Relaxed crystal structures

CaLaFeMoO6 (Pc), relaxed in r2SCANh:
{"group": "Pc", "cell": {"a": 5.513, "b": 5.616, "c": 9.478, "beta": 125.02}, "sites": [["Ca", "2a", 0, 0.2009, 0], ["La", "2a", 0.4723, 0.2891, 0.4962], ["Fe", "2a", 0.235, 0.2502, 0.7491], ["Mo", "2a", 0.7345, 0.2493, 0.2478], ["O", "2a", 0.073, 0.0346, 0.2925], ["O", "2a", 0.3893, 0.459, 0.2019], ["O", "2a", 0.4892, 0.0357, 0.7081], ["O", "2a", 0.5765, 0.2677, 0.0015], ["O", "2a", 0.9076, 0.2265, 0.4969], ["O", "2a", 0.9796, 0.46, 0.7937]]}
